Relaxed point defects in HfNb5C6 (C2/m)

Each is one defect in a periodic cell, named by the atoms that it adds and removes. Nearby atoms may have rearranged, and its site needn't be the most stable one. Unless it was free, the lattice is the bulk crystal's, which may come from another functional.

Ge in place of one C atom (C35GeHf6Nb30), relaxed in r2SCAN:
72
Lattice="3.6906 0 -10.4022 -4.5848 -4.7781 -10.4132 -9.1695 0 -20.8264" pbc="T T T"
Nb -9.062 -3.292 -36.303
Nb -7.293 -3.17 -33.817
C -9.156 -3.181 -32.562
C -6.39 -1.601 -32.555
C -11.896 -4.777 -32.535
C -6.379 -4.772 -32.515
Nb -8.238 -1.594 -31.203
C -7.331 -3.143 -29.957
Nb -6.47 -4.625 -28.72
Nb -11.912 -4.776 -28.637
Nb -9.172 -3.197 -28.631
Nb -6.39 -1.594 -28.629
C -8.232 -4.767 -27.326
C -10.993 -3.18 -27.342
C -5.482 -3.164 -27.34
C -8.241 -1.6 -27.345
C -5.47 -0.007 -27.326
Hf -10.074 -4.775 -26.032
Nb -7.328 -3.171 -26.013
Nb -10.069 -1.592 -26.026
Nb -4.575 -1.594 -26.024
Hf -4.494 -4.667 -25.928
C -6.414 -4.77 -24.714
C -9.156 -3.17 -24.706
C -3.624 -3.144 -24.669
C -6.4 -1.594 -24.712
C -3.63 -0.036 -24.685
Nb -8.246 -4.772 -23.409
Nb -5.515 -3.172 -23.412
Nb -8.222 -1.583 -23.439
Nb -2.713 -1.584 -23.425
Nb -5.504 -0.021 -23.41
C -4.557 -4.77 -22.132
C -7.331 -3.169 -22.136
C -1.813 -3.18 -22.123
C -4.58 -1.604 -22.128
Nb -9.148 -3.173 -20.853
Hf -6.405 -4.767 -20.84
Nb -3.666 -3.176 -20.849
Nb -6.415 -1.587 -20.799
Nb -0.887 -1.597 -20.797
Hf -9.153 -0.012 -20.846
Hf -3.66 -0.001 -20.833
C -8.257 -4.77 -19.532
C -5.488 -3.17 -19.509
C -8.242 -1.6 -19.509
C -2.735 -1.598 -19.511
C -5.502 -0.001 -19.524
Nb -1.917 -3.337 -18.332
Nb -4.586 -4.776 -18.218
Nb -7.317 -3.183 -18.229
Nb -4.57 -1.591 -18.227
C -6.392 -4.771 -16.916
C -3.668 -3.18 -16.935
C -6.419 -1.6 -16.933
Ge -0.914 -1.623 -16.941
Hf -2.733 -4.769 -15.611
Nb -5.482 -3.181 -15.624
Nb -2.874 -1.577 -15.482
C -4.586 -4.777 -14.315
C -1.811 -3.178 -14.279
C -4.622 -1.595 -14.26
C 0.953 -1.598 -14.276
Nb -3.664 -3.187 -12.996
Nb -0.904 -1.59 -13.004
Nb 1.867 -0.013 -12.993
C -2.746 -1.6 -11.724
Nb -1.825 -3.19 -10.434
C 1.826 -0.038 -9.153
C -3.66 -3.183 -9.104
C -0.86 -1.597 -9.138
Nb -2.584 -1.591 -7.904
